Relaxed structures: In0.375Ga0.625As0.375Sb0.625/In0.1875Al0.8125As on InP(001)

Each layer is strained to the substrate's lattice, and an alloy is one quasirandom cell.

Bulk In0.375Ga0.625As0.375Sb0.625, strained in its (001) plane (6 As, 10 Ga, 6 In and 10 Sb atoms), relaxed in r2SCAN+rVV10:
32
Lattice="8.3226 0 0 0 8.3226 0 0 0 12.5966" pbc="T T T"
In 0.096 8.237 0.731
Ga 4.054 0.023 0.807
Ga 0.009 4.204 0.813
Ga 4.163 4.139 0.896
As 2.082 4.111 2.225
As 6.249 4.126 2.223
As 2.172 0.062 2.332
Sb 6.147 0.051 2.344
Ga 2.113 2.123 3.686
Ga 6.219 2.237 3.782
In 2.184 6.211 3.81
In 6.11 6.101 3.933
Sb 0.034 2.144 5.258
Sb 4.132 2.212 5.391
Sb 0.025 6.222 5.485
As 4.101 6.096 5.586
In 4.163 8.259 7.018
In 8.314 0.091 7.087
Ga 4.055 4.214 7.133
In 0.109 4.11 7.205
Sb 6.14 4.171 8.743
As 2.192 4.19 8.754
Sb 2.089 8.313 8.848
Sb 6.231 8.286 8.864
Ga 2.137 2.224 10.203
Ga 6.186 2.105 10.313
Ga 2.033 6.111 10.314
Ga 6.318 6.184 10.426
Sb 0.031 2.19 11.746
As 0.045 6.09 11.808
Sb 4.124 2.114 11.873
Sb 4.137 6.21 11.91

A superlattice of the two layers (20 Al, 34 As, 15 Ga, 13 In and 14 Sb atoms), relaxed in r2SCAN:
96
Lattice="8.3226 0 0 0 8.3226 0 0 0 35.6827" pbc="T T T"
Ga 4.099 0.033 0.698
In 0.066 0.001 0.778
Ga 0.003 4.134 0.787
Ga 4.153 4.123 0.775
As 2.097 4.089 2.161
As 6.219 4.1 2.162
As 2.219 0.075 2.26
Sb 6.109 0.06 2.343
Ga 2.143 2.116 3.644
In 2.183 6.211 3.736
Ga 6.187 2.247 3.762
In 6.105 6.078 3.881
Sb 0.037 2.15 5.199
Sb 4.124 2.212 5.39
Sb 0.028 6.225 5.432
As 4.092 6.088 5.538
In 8.31 0.1 7.042
In 4.161 8.243 6.993
Ga 4.052 4.222 7.114
In 0.111 4.112 7.164
As 2.187 4.194 8.73
Sb 6.143 4.172 8.72
Sb 2.081 8.315 8.821
Sb 6.235 8.285 8.838
Ga 2.137 2.228 10.186
Ga 6.185 2.104 10.297
Ga 2.032 6.114 10.296
Ga 6.32 6.185 10.41
Sb 0.033 2.205 11.735
As 0.048 6.082 11.792
Sb 4.121 2.114 11.868
Sb 4.136 6.215 11.903
In 0.114 8.235 13.292
Ga 4.048 0.026 13.415
Ga 0.009 4.212 13.424
Ga 4.165 4.142 13.494
As 2.092 4.121 14.842
As 6.243 4.133 14.842
As 2.15 0.061 14.94
Sb 6.18 0.051 14.904
Ga 2.101 2.126 16.303
Ga 6.243 2.209 16.367
In 2.192 6.22 16.447
In 6.12 6.139 16.534
Sb 0.026 2.204 17.911
Sb 4.155 2.119 17.956
Sb 0.02 6.148 18.127
As 4.131 6.229 18.22
Al 4.145 4.212 19.6
Al 4.163 8.288 19.556
In 8.32 0.073 19.676
Al 0.024 4.118 19.731
As 6.2 4.146 21.024
As 2.222 0.016 21.087
As 6.1 0.013 21.087
As 2.131 4.146 21.061
Al 2.156 2.084 22.445
Al 6.168 2.091 22.432
Al 2.137 6.24 22.419
Al 6.189 6.231 22.409
As 8.32 2.076 23.659
As 8.322 6.247 23.66
As 4.165 2.087 23.91
As 4.165 6.235 23.877
In 0 4.16 25.247
In 8.32 0.001 25.253
Al 4.162 4.167 25.268
Al 4.164 8.316 25.279
As 2.187 4.161 26.73
As 6.135 4.161 26.73
As 2.173 8.32 26.748
As 6.148 8.32 26.75
Al 2.127 2.089 28.096
Al 6.194 2.088 28.093
Al 2.126 6.229 28.093
Al 6.195 6.23 28.092
As 8.319 2.168 29.38
As 8.319 6.148 29.372
As 4.162 2.066 29.53
As 4.162 6.25 29.525
Al 8.314 4.164 30.839
Al 4.164 4.161 30.87
Al 4.159 8.315 30.923
In 8.32 8.314 30.869
As 2.079 4.165 32.211
As 6.236 4.166 32.241
As 2.16 8.31 32.372
As 6.156 8.309 32.374
Al 2.087 2.128 33.63
Al 6.224 2.112 33.651
Al 2.098 6.185 33.663
Al 6.214 6.2 33.687
As 4.144 2.112 35.007
As 0.004 2.17 34.967
As 0.007 6.13 35.002
As 4.143 6.207 35.077
